Relaxed structures from a DFT study of Ir(acac)3 adsorbed on hydroxylated α-Al2O3(0001), with 15.3 bridging OH per nm²

They can include metastable forms and reference structures, such as a clean host or a free molecule. Learned potentials proposed many of the starting structures, and made any amorphous part.

The free adsorbate (C15H21IrO6), relaxed in r2SCAN+rVV10:
43
C15H21IrO6
Ir 0.002 0.001 -0.001
C 2.195 -0.107 -3.643
C 1.516 0.434 -2.418
O 0.977 -0.463 -1.689
C 1.524 1.812 -2.175
C 0.949 2.495 -1.097
C 1.071 3.989 -1.017
O 0.301 1.977 -0.129
H 2.65 0.678 -4.242
H 2.961 -0.824 -3.342
H 1.469 -0.651 -4.249
H 2.036 2.421 -2.906
H 1.623 4.403 -1.857
H 1.572 4.262 -0.086
H 0.073 4.43 -0.984
C -1.519 0.687 3.91
C -0.548 0.4 2.803
O -1.08 0.372 1.644
C 0.804 0.195 3.104
C 1.848 -0.083 2.215
C 3.241 -0.269 2.741
O 1.754 -0.207 0.948
H -1.038 0.712 4.885
H -2.006 1.645 3.721
H -2.301 -0.074 3.913
H 1.073 0.26 4.149
H 3.605 -1.257 2.455
H 3.29 -0.164 3.822
H 3.904 0.463 2.276
C -1.308 -4.043 0.119
C -1.284 -2.575 -0.191
O -0.261 -1.967 0.27
C -2.329 -2.007 -0.929
C -2.479 -0.669 -1.311
C -3.682 -0.257 -2.11
O -1.681 0.29 -1.049
H -0.409 -4.512 -0.287
H -2.188 -4.536 -0.288
H -1.282 -4.185 1.201
H -3.113 -2.682 -1.24
H -4.222 0.523 -1.571
H -3.355 0.176 -3.058
H -4.351 -1.091 -2.307

A slab (Al49C15H42IrO90), relaxed in r2SCAN+rVV10 with the first 35 atoms held:
197
Lattice="12.5758 0 0 -6.2879 10.891 0 0 0 31" pbc="T T F"
Al 0.001 0 5
Al 8.085 1.556 5
Al 3.594 3.112 5
Al -0.897 4.668 5
Al 7.187 6.224 5
Al 2.696 7.78 5
Al -1.796 9.335 5
O 11.002 0.59 5.137
O 1.299 1.069 5.137
O 3.871 1.453 5.137
O 6.511 2.146 5.137
O 9.383 2.625 5.137
O -0.621 3.009 5.137
O 2.019 3.702 5.137
O 4.892 4.181 5.137
O 7.464 4.565 5.137
O -2.472 5.258 5.137
O 0.401 5.737 5.137
O 2.972 6.121 5.137
O 5.612 6.814 5.137
O -4.091 7.293 5.137
O -1.519 7.677 5.137
O 1.121 8.369 5.137
O 3.994 8.848 5.137
O 6.565 9.233 5.137
O -3.37 9.925 5.137
O -0.498 10.404 5.137
O 2.074 10.789 5.137
Al 5.391 1.038 6.002
Al 0.899 2.594 6.002
Al 8.984 4.149 6.002
Al 4.492 5.705 6.002
Al 0.001 7.261 6.002
Al -4.49 8.817 6.002
Al 3.594 10.373 6.002
Al 2.695 0.519 6.281
Al 10.78 2.075 6.28
Al 6.288 3.631 6.28
Al 1.797 5.187 6.281
Al -2.694 6.743 6.28
Al 5.39 8.299 6.281
Al 0.899 9.854 6.281
O 4.276 0.066 7.28
O 6.789 0.559 7.276
O 9.598 0.933 7.278
O -0.216 1.621 7.282
O 2.297 2.115 7.279
O 5.106 2.489 7.279
O 7.868 3.177 7.278
O 10.383 3.671 7.276
O 0.616 4.045 7.279
O 3.377 4.734 7.281
O 5.89 5.228 7.277
O 8.7 5.6 7.277
O -1.113 6.289 7.28
O 1.4 6.783 7.279
O 4.208 7.157 7.28
O 6.969 7.845 7.28
O -3.092 8.338 7.276
O -0.283 8.712 7.279
O 2.479 9.4 7.282
O 4.992 9.894 7.279
O -4.776 10.267 7.279
Al 8.086 1.555 8.146
Al -0.896 4.666 8.15
Al 7.188 6.223 8.148
Al -1.796 9.334 8.149
Al 3.594 3.111 8.153
Al 2.697 7.778 8.153
Al -6.287 10.889 8.153
Al 5.385 1.037 8.609
Al 0.898 2.592 8.613
Al 8.982 4.152 8.608
Al 4.489 5.707 8.612
Al -0.001 7.261 8.611
Al -4.494 8.818 8.612
Al 3.592 10.372 8.612
O 8.36 0.121 9.462
O 11.184 0.476 9.472
O 1.113 0.96 9.466
O 3.867 1.677 9.465
O 6.694 2.034 9.464
O 9.196 2.523 9.462
O -0.622 3.233 9.462
O 2.203 3.591 9.469
O 4.704 4.078 9.465
O 7.459 4.787 9.456
O -2.284 5.145 9.462
O 0.216 5.633 9.467
O 2.972 6.345 9.467
O 5.795 6.702 9.471
O 8.299 7.186 9.461
O -1.521 7.899 9.463
O 1.306 8.257 9.47
O 3.809 8.745 9.471
O 6.562 9.454 9.466
O -3.186 9.813 9.463
O -0.682 10.298 9.463
Al 2.694 0.515 10.396
Al 10.78 2.075 10.382
Al 6.288 3.631 10.379
Al 1.8 5.186 10.39
Al -2.691 6.74 10.385
Al 5.392 8.298 10.397
Al 0.899 9.851 10.386
Al 12.561 0.015 10.726
Al 8.059 1.575 10.711
Al 3.57 3.129 10.725
Al -0.918 4.69 10.72
Al 7.169 6.241 10.714
Al 2.675 7.801 10.725
Al -1.819 9.35 10.718
O 8.715 5.753 11.541
O 6.938 0.444 11.61
H 4.831 0.608 11.583
O 9.595 1.11 11.571
O -0.412 1.55 11.611
O 2.44 2.002 11.604
H 0.348 2.158 11.631
O 5.12 2.657 11.556
O 7.665 3.097 11.626
O -2.042 3.556 11.614
H 8.418 3.713 11.634
O 0.621 4.213 11.57
O 3.173 4.652 11.632
O 6.048 5.111 11.613
O -1.326 6.207 11.63
O 1.551 6.667 11.613
O 4.215 7.327 11.579
O 6.772 7.762 11.627
O -2.958 8.227 11.594
H 7.523 8.382 11.645
O -0.278 8.877 11.566
O 2.273 9.324 11.631
O 5.149 9.782 11.624
O -4.763 10.438 11.575
O -2.207 10.881 11.61
H 3.926 5.268 11.656
H -0.579 6.829 11.661
H 3.027 9.938 11.655
H 7.346 0.149 12.428
H -1.631 3.275 12.436
H 6.458 4.809 12.428
H 1.948 6.382 12.44
H 9.694 1.442 12.462
H 2.75 1.727 12.47
H 5.285 2.911 12.463
H 0.789 4.468 12.477
H 8.925 5.957 12.451
H 4.373 7.607 12.481
H -2.643 7.991 12.47
H -0.116 9.12 12.477
H 5.537 9.524 12.465
H -4.594 10.616 12.502
H 11.333 1.191 13.548
H 4.892 0.887 13.595
H 7.378 6.776 13.637
H 4.384 2.302 14.516
H 8.85 6.31 14.518
H 10.284 0.212 14.569
C 10.912 1.107 14.557
C 4.905 1.343 14.587
C 7.77 6.458 14.609
H 10.307 1.983 14.794
H 5.936 1.51 14.895
H 7.302 5.52 14.905
O 2.911 0.346 15.271
O -6.125 10.768 15.3
O -4.404 8.625 15.359
C 4.158 0.458 15.535
C -0.523 0.935 15.51
C 7.509 7.559 15.592
C -0.282 1.903 16.492
H -0.958 2.747 16.5
Ir -4.614 10.254 16.511
H 5.912 0.023 16.623
C 6.585 7.353 16.622
C -1.439 10.724 16.58
H 6.118 6.378 16.653
C 0.725 1.911 17.463
C 6.2 8.254 17.62
C -1.958 9.891 17.578
O 1.601 1.004 17.658
O -3.184 9.581 17.742
O 6.632 9.444 17.771
H 0.05 3.809 18.248
H 1.808 3.552 18.277
C 0.835 3.074 18.407
H -0.001 9.594 18.447
H 4.835 6.822 18.491
H -1.095 8.196 18.532
C 5.19 7.838 18.649
H 4.343 8.526 18.625
C -1.034 9.285 18.593
H 0.793 2.71 19.435
H 5.635 7.915 19.643
H -1.362 9.568 19.594

A slab (Al49C15H42IrO90), relaxed in r2SCAN+rVV10 with the first 35 atoms held:
197
Lattice="12.5758 0 0 -6.2879 10.891 0 0 0 31" pbc="T T F"
Al 0.001 0 5
Al 8.085 1.556 5
Al 3.594 3.112 5
Al -0.897 4.668 5
Al 7.187 6.224 5
Al 2.696 7.78 5
Al -1.796 9.335 5
O 11.002 0.59 5.137
O 1.299 1.069 5.137
O 3.871 1.453 5.137
O 6.511 2.146 5.137
O 9.383 2.625 5.137
O -0.621 3.009 5.137
O 2.019 3.702 5.137
O 4.892 4.181 5.137
O 7.464 4.565 5.137
O -2.472 5.258 5.137
O 0.401 5.737 5.137
O 2.972 6.121 5.137
O 5.612 6.814 5.137
O -4.091 7.293 5.137
O -1.519 7.677 5.137
O 1.121 8.369 5.137
O 3.994 8.848 5.137
O 6.565 9.233 5.137
O -3.37 9.925 5.137
O -0.498 10.404 5.137
O 2.074 10.789 5.137
Al 5.391 1.038 6.002
Al 0.899 2.594 6.002
Al 8.984 4.149 6.002
Al 4.492 5.705 6.002
Al 0.001 7.261 6.002
Al -4.49 8.817 6.002
Al 3.594 10.373 6.002
Al 2.696 0.519 6.281
Al 10.78 2.075 6.28
Al 6.289 3.631 6.28
Al 1.797 5.187 6.281
Al -2.694 6.743 6.281
Al 5.39 8.299 6.282
Al 0.898 9.854 6.281
O 4.275 0.066 7.282
O 6.789 0.559 7.277
O 9.599 0.933 7.278
O -0.216 1.621 7.282
O 2.297 2.115 7.279
O 5.106 2.489 7.278
O 7.87 3.178 7.279
O 10.383 3.671 7.279
O 0.615 4.044 7.278
O 3.376 4.734 7.281
O 5.891 5.227 7.278
O 8.7 5.601 7.279
O -1.115 6.289 7.281
O 1.399 6.782 7.278
O 4.207 7.156 7.28
O 6.97 7.845 7.281
O -3.093 8.339 7.279
O -0.284 8.712 7.278
O 2.479 9.401 7.28
O 4.993 9.894 7.279
O -4.775 10.268 7.281
Al 8.086 1.555 8.148
Al 3.594 3.111 8.15
Al -0.895 4.667 8.149
Al 7.187 6.223 8.149
Al 2.694 7.778 8.152
Al -1.795 9.334 8.153
Al -6.286 10.89 8.153
Al 5.388 1.038 8.611
Al 0.898 2.594 8.612
Al 8.982 4.15 8.61
Al 4.486 5.708 8.612
Al -0.002 7.262 8.612
Al -4.494 8.819 8.613
Al 3.591 10.371 8.611
O 8.361 0.122 9.461
O 11.186 0.477 9.469
O 1.112 0.965 9.469
O 3.869 1.678 9.463
O 6.697 2.039 9.46
O 9.197 2.521 9.465
O -0.621 3.232 9.464
O 2.2 3.591 9.471
O 4.706 4.077 9.463
O 7.466 4.789 9.463
O -2.29 5.145 9.47
O 0.214 5.63 9.467
O 2.966 6.343 9.467
O 5.796 6.701 9.469
O 8.3 7.19 9.467
O -1.522 7.9 9.463
O 1.306 8.259 9.463
O 3.809 8.741 9.467
O 6.564 9.456 9.468
O -3.187 9.813 9.472
O -0.686 10.297 9.465
Al 2.697 0.519 10.389
Al 10.78 2.071 10.382
Al 6.291 3.631 10.38
Al 1.792 5.186 10.403
Al -2.692 6.744 10.385
Al 5.389 8.296 10.393
Al 0.9 9.854 10.384
Al 12.555 0.019 10.726
Al 8.063 1.578 10.717
Al 3.573 3.134 10.717
Al -0.918 4.683 10.716
Al 7.167 6.245 10.717
Al 2.671 7.794 10.723
Al -1.815 9.357 10.729
O 6.918 0.455 11.579
H 4.827 0.601 11.638
O 9.601 1.098 11.568
O -0.424 1.542 11.631
O 2.449 2.006 11.611
O 5.116 2.658 11.561
O 7.663 3.096 11.632
O -2.044 3.55 11.605
O 0.614 4.221 11.588
O 3.176 4.661 11.615
O 6.047 5.109 11.604
H 3.907 5.304 11.609
O 8.705 5.774 11.58
O -1.316 6.211 11.618
O 1.537 6.677 11.608
H -0.553 6.816 11.639
O 4.213 7.318 11.568
O 6.765 7.763 11.631
O -2.936 8.223 11.619
O -0.268 8.882 11.563
O 2.282 9.329 11.612
O 5.139 9.779 11.611
H 3.04 9.941 11.61
O -4.767 10.437 11.573
O -2.218 10.881 11.629
H 0.329 2.157 11.657
H 8.416 3.709 11.657
H 7.514 8.384 11.652
H 7.227 0.202 12.45
H 2.839 1.722 12.441
H -1.629 3.249 12.416
H 6.451 4.814 12.424
H -2.532 7.947 12.445
H 5.515 9.492 12.446
H 9.766 1.362 12.472
H 5.304 2.893 12.469
H 0.76 4.502 12.494
H 8.828 6.099 12.472
H 1.841 6.455 12.494
H 4.358 7.534 12.489
H -0.063 9.022 12.487
H -4.6 10.695 12.479
H 4.213 4.467 13.558
H -1.818 5.276 13.56
H 2.091 10.125 13.67
H 5.281 5.507 14.486
H -1.591 3.877 14.612
C 4.641 4.624 14.552
C -1.957 4.907 14.582
H 0.68 10.643 14.613
C 1.754 10.441 14.664
H 9.56 4.91 14.839
H 5.235 3.76 14.852
H 8.564 0.457 14.963
O 0.114 5.727 15.265
O 2.891 5.981 15.272
O 1.305 8.26 15.346
C 3.517 4.89 15.503
C -1.139 5.734 15.523
C 1.998 9.302 15.606
H 3.857 3.082 16.535
C 3.227 3.961 16.508
Ir 1.43 6.617 16.493
H -2.848 6.333 16.606
C -1.771 6.425 16.564
C 2.939 9.449 16.63
H 3.437 10.408 16.681
C 2.223 4.028 17.48
C -1.181 7.202 17.566
C 3.306 8.511 17.6
O 1.399 4.986 17.654
O 2.826 7.337 17.736
O 0.067 7.403 17.732
H 2.758 2.088 18.268
H 1.036 2.515 18.392
H -3.107 7.712 18.405
C 2.056 2.897 18.453
H 4.751 9.863 18.467
C -2.048 7.877 18.589
H 5.168 8.137 18.56
H -1.842 8.948 18.589
C 4.354 8.862 18.615
H 2.196 3.273 19.469
H -1.791 7.502 19.582
H 3.926 8.786 19.616

A slab (Al49C15H42IrO90), relaxed in r2SCAN+rVV10 with the first 35 atoms held:
197
Lattice="12.5758 0 0 -6.2879 10.891 0 0 0 31" pbc="T T F"
Al 0.001 0 5
Al 8.085 1.556 5
Al 3.594 3.112 5
Al -0.897 4.668 5
Al 7.187 6.224 5
Al 2.696 7.78 5
Al -1.796 9.335 5
O 11.002 0.59 5.137
O 1.299 1.069 5.137
O 3.871 1.453 5.137
O 6.511 2.146 5.137
O 9.383 2.625 5.137
O -0.621 3.009 5.137
O 2.019 3.702 5.137
O 4.892 4.181 5.137
O 7.464 4.565 5.137
O -2.472 5.258 5.137
O 0.401 5.737 5.137
O 2.972 6.121 5.137
O 5.612 6.814 5.137
O -4.091 7.293 5.137
O -1.519 7.677 5.137
O 1.121 8.369 5.137
O 3.994 8.848 5.137
O 6.565 9.233 5.137
O -3.37 9.925 5.137
O -0.498 10.404 5.137
O 2.074 10.789 5.137
Al 5.391 1.038 6.002
Al 0.899 2.594 6.002
Al 8.984 4.149 6.002
Al 4.492 5.705 6.002
Al 0.001 7.261 6.002
Al -4.49 8.817 6.002
Al 3.594 10.373 6.002
Al 2.696 0.519 6.281
Al 10.78 2.075 6.281
Al 6.289 3.632 6.281
Al 1.797 5.187 6.281
Al -2.694 6.742 6.281
Al 5.391 8.298 6.281
Al 0.899 9.854 6.28
O 4.275 0.066 7.281
O 6.789 0.56 7.279
O 9.598 0.933 7.278
O -0.216 1.621 7.281
O 2.297 2.115 7.279
O 5.106 2.489 7.279
O 7.868 3.176 7.281
O 10.381 3.67 7.276
O 0.614 4.044 7.28
O 3.376 4.733 7.282
O 5.889 5.227 7.278
O 8.698 5.6 7.278
O -1.113 6.289 7.277
O 1.4 6.783 7.277
O 4.208 7.156 7.28
O 6.97 7.844 7.283
O -3.093 8.338 7.279
O -0.282 8.713 7.277
O 2.48 9.401 7.28
O 4.993 9.895 7.279
O -4.774 10.268 7.279
Al 8.088 1.555 8.148
Al 3.594 3.111 8.149
Al -0.899 4.668 8.15
Al 0.002 -0.001 8.15
Al 7.186 6.22 8.155
Al 2.696 7.778 8.151
Al -1.794 9.332 8.15
Al 5.388 1.038 8.61
Al 0.891 2.596 8.612
Al 8.98 4.151 8.613
Al 4.489 5.707 8.613
Al -0.002 7.26 8.61
Al -4.493 8.815 8.612
Al 3.594 10.374 8.611
O 8.363 0.12 9.462
O 11.182 0.479 9.472
O 1.114 0.965 9.465
O 3.872 1.677 9.466
O 6.69 2.032 9.472
O 9.196 2.519 9.466
O -0.628 3.231 9.467
O 2.2 3.589 9.471
O 4.705 4.078 9.469
O 7.457 4.786 9.461
O -2.286 5.149 9.456
O 0.215 5.632 9.461
O 2.97 6.343 9.467
O 5.796 6.699 9.472
O 8.298 7.184 9.47
O -1.519 7.901 9.456
O 1.307 8.256 9.466
O 3.808 8.743 9.466
O 6.565 9.457 9.464
O -3.187 9.814 9.47
O -0.684 10.299 9.464
Al 2.698 0.516 10.384
Al 10.774 2.076 10.407
Al 6.29 3.632 10.388
Al 1.793 5.186 10.391
Al -2.691 6.742 10.388
Al 5.39 8.296 10.384
Al 0.901 9.85 10.379
Al 12.552 0.021 10.717
Al 8.065 1.57 10.714
Al 3.57 3.134 10.717
Al -0.927 4.687 10.718
Al 7.173 6.242 10.732
Al 2.674 7.799 10.723
Al -1.813 9.354 10.722
O 6.94 0.434 11.601
O 9.596 1.111 11.591
O -0.415 1.549 11.618
O 2.454 1.995 11.612
H 0.32 2.184 11.586
O 5.106 2.67 11.59
O 7.664 3.095 11.618
O -2.062 3.57 11.603
H 8.428 3.696 11.638
O 0.614 4.217 11.565
O 3.17 4.652 11.633
O 6.053 5.112 11.627
O 8.716 5.774 11.558
O -1.318 6.21 11.621
O 1.548 6.668 11.612
H -0.563 6.822 11.648
O 4.216 7.322 11.57
O 6.765 7.775 11.621
O -2.933 8.223 11.596
H 7.514 8.395 11.624
O -0.27 8.875 11.561
O 2.275 9.322 11.629
O 5.139 9.783 11.608
O -4.771 10.437 11.574
O -2.216 10.875 11.634
H 4.827 0.596 11.66
H 3.918 5.273 11.651
H 3.03 9.934 11.654
H 7.357 0.118 12.406
H 2.88 1.702 12.422
H 6.47 4.836 12.448
H 1.937 6.381 12.441
H -2.549 7.897 12.413
H 5.531 9.502 12.438
H 9.731 1.42 12.489
H 5.21 3.035 12.469
H -1.775 3.39 12.504
H 0.712 4.503 12.473
H 8.959 5.782 12.487
H 4.381 7.587 12.475
H -0.099 9.107 12.473
H -4.622 10.736 12.471
H 6.976 2.011 13.483
H 0.673 2.375 13.534
H 8.04 7.511 13.599
H -3.579 8.874 14.228
H 1.472 3.714 14.351
C 6.924 1.732 14.539
C 0.982 2.75 14.51
C -4.063 7.93 14.484
H 7.49 0.803 14.66
H 5.889 1.559 14.826
O -3.292 5.732 14.825
H 1.703 2.061 14.946
O -1.079 3.772 14.964
O 8.812 2.982 15.086
C -3.116 6.963 15.132
H 7.723 8.149 15.211
C 7.574 2.807 15.35
C -0.22 2.919 15.387
C -2.176 7.464 16.041
Ir 9.917 4.303 16.112
H -2.093 8.542 16.083
H 5.769 3.251 16.349
C 6.813 3.523 16.284
C -0.31 2.143 16.548
H 0.503 1.452 16.719
C -1.375 6.749 16.935
C 7.242 4.526 17.157
O -1.428 5.493 17.156
O 8.433 4.971 17.277
C 11.25 2.146 17.505
O 10.237 2.92 17.518
H 0.64 7.141 17.485
H -0.422 8.553 17.648
C -0.361 7.474 17.771
H 5.245 4.805 17.936
H 6.28 6.252 17.951
C 6.258 5.169 18.09
H 10.421 0.535 18.62
H 12.197 0.571 18.639
C 11.299 1.183 18.655
H -0.499 7.213 18.821
H 6.558 4.974 19.122
H 11.251 1.738 19.593

A slab (Al49C15H42IrO90), relaxed in r2SCAN+rVV10 with the first 35 atoms held:
197
Lattice="12.5758 0 0 -6.2879 10.891 0 0 0 31" pbc="T T F"
Al 0.001 0 5
Al 8.085 1.556 5
Al 3.594 3.112 5
Al -0.897 4.668 5
Al 7.187 6.224 5
Al 2.696 7.78 5
Al -1.796 9.335 5
O 11.002 0.59 5.137
O 1.299 1.069 5.137
O 3.871 1.453 5.137
O 6.511 2.146 5.137
O 9.383 2.625 5.137
O -0.621 3.009 5.137
O 2.019 3.702 5.137
O 4.892 4.181 5.137
O 7.464 4.565 5.137
O -2.472 5.258 5.137
O 0.401 5.737 5.137
O 2.972 6.121 5.137
O 5.612 6.814 5.137
O -4.091 7.293 5.137
O -1.519 7.677 5.137
O 1.121 8.369 5.137
O 3.994 8.848 5.137
O 6.565 9.233 5.137
O -3.37 9.925 5.137
O -0.498 10.404 5.137
O 2.074 10.789 5.137
Al 5.391 1.038 6.002
Al 0.899 2.594 6.002
Al 8.984 4.149 6.002
Al 4.492 5.705 6.002
Al 0.001 7.261 6.002
Al -4.49 8.817 6.002
Al 3.594 10.373 6.002
Al 2.696 0.519 6.281
Al 10.78 2.075 6.28
Al 6.289 3.631 6.281
Al 1.797 5.188 6.281
Al -2.694 6.743 6.281
Al 5.39 8.299 6.281
Al 0.898 9.854 6.281
O 4.275 0.065 7.283
O 6.788 0.559 7.279
O 9.599 0.934 7.277
O -0.215 1.622 7.28
O 2.298 2.115 7.279
O 5.107 2.489 7.279
O 7.868 3.177 7.281
O 10.382 3.671 7.279
O 0.615 4.045 7.278
O 3.377 4.733 7.281
O 5.89 5.227 7.279
O 8.699 5.601 7.28
O -1.115 6.288 7.281
O 1.398 6.782 7.277
O 4.207 7.155 7.28
O 6.969 7.845 7.282
O -3.094 8.338 7.278
O -0.285 8.712 7.278
O 2.48 9.401 7.276
O 4.993 9.895 7.277
O -4.774 10.268 7.28
Al -0.895 4.667 8.149
Al 7.187 6.222 8.149
Al 2.694 7.779 8.15
Al 8.087 1.553 8.15
Al 3.595 3.111 8.15
Al -1.796 9.332 8.155
Al -6.286 10.89 8.151
Al 5.388 1.036 8.612
Al 0.899 2.595 8.611
Al 8.98 4.15 8.61
Al 4.484 5.708 8.612
Al -0.003 7.262 8.613
Al -4.494 8.819 8.613
Al 3.591 10.372 8.61
O 8.362 0.122 9.456
O 11.188 0.477 9.466
O 1.113 0.964 9.466
O 3.87 1.678 9.464
O 6.694 2.034 9.47
O 9.196 2.52 9.464
O -0.62 3.232 9.462
O 2.199 3.591 9.472
O 4.707 4.077 9.465
O 7.465 4.789 9.466
O -2.293 5.144 9.472
O 0.213 5.63 9.466
O 2.965 6.343 9.468
O 5.793 6.701 9.472
O 8.298 7.19 9.469
O -1.526 7.898 9.461
O 1.307 8.261 9.456
O 3.808 8.744 9.461
O 6.563 9.455 9.466
O -3.187 9.81 9.472
O -0.685 10.296 9.469
Al 2.696 0.517 10.384
Al 10.782 2.071 10.378
Al 6.291 3.628 10.384
Al 1.792 5.188 10.407
Al -2.693 6.744 10.388
Al 5.386 8.298 10.391
Al 0.902 9.853 10.388
Al 12.555 0.02 10.723
Al 8.068 1.575 10.722
Al 3.569 3.133 10.717
Al -0.918 4.682 10.715
Al 7.163 6.246 10.717
Al 2.666 7.799 10.717
Al -1.809 9.354 10.732
O 6.947 0.444 11.597
H 4.819 0.616 11.623
O 9.611 1.096 11.56
O -0.42 1.543 11.629
O 2.444 2.003 11.608
O 5.109 2.658 11.575
O 7.665 3.096 11.634
O -2.043 3.546 11.601
O 0.613 4.223 11.591
O 3.177 4.66 11.619
O 6.048 5.107 11.613
H 3.912 5.295 11.589
O 8.699 5.781 11.59
O -1.319 6.207 11.618
O 1.532 6.681 11.603
H -0.555 6.809 11.639
O 4.206 7.33 11.566
O 6.763 7.765 11.633
O -2.93 8.224 11.627
O -0.267 8.886 11.558
O 2.275 9.322 11.621
O 5.141 9.781 11.612
H 3.029 9.934 11.648
O -4.767 10.434 11.57
O -2.218 10.887 11.62
H 0.335 2.156 11.654
H 8.421 3.707 11.659
H 7.511 8.385 11.65
H 7.333 0.117 12.412
H 2.836 1.723 12.438
H -1.624 3.229 12.405
H 6.477 4.812 12.421
H -2.514 7.948 12.448
H 5.533 9.492 12.44
H 9.782 1.328 12.472
H 5.256 2.962 12.47
H 0.75 4.531 12.489
H 8.804 6.146 12.469
H 1.819 6.501 12.504
H 4.301 7.626 12.472
H -0.025 8.896 12.487
H -4.602 10.7 12.474
H -1.988 5.117 13.493
H 4.311 5.542 13.534
H -0.965 10.619 13.597
H 6.278 1.099 14.21
H 5.099 6.877 14.367
C 5.802 0.154 14.475
C -2.023 4.834 14.548
C 4.611 5.91 14.516
H -1.444 3.913 14.66
H 9.522 4.647 14.846
O 0.304 8.854 14.817
H 5.332 5.221 14.951
O 2.537 6.911 14.96
O -0.144 6.1 15.088
C 0.472 10.088 15.12
H 5.018 0.374 15.209
C -1.379 5.916 15.355
C 3.404 6.07 15.388
C 1.415 10.598 16.02
H 7.779 0.786 16.057
Ir 0.952 7.434 16.106
C -2.145 6.629 16.288
H -3.187 6.349 16.357
C 3.32 5.297 16.552
H 4.14 4.615 16.727
C 2.225 9.892 16.914
O 2.178 8.637 17.142
C -1.723 7.64 17.156
O -0.535 8.094 17.272
H 4.241 10.3 17.444
C 2.303 5.295 17.508
O 1.284 6.059 17.518
H 9.459 0.813 17.614
C 3.241 10.626 17.738
H -2.8 9.351 17.818
H -3.696 7.831 18.015
C -2.714 8.293 18.075
H 1.501 3.663 18.611
H 3.274 3.747 18.659
C 2.36 4.335 18.66
H 3.115 10.366 18.79
H -2.346 8.241 19.101
H 2.281 4.889 19.597
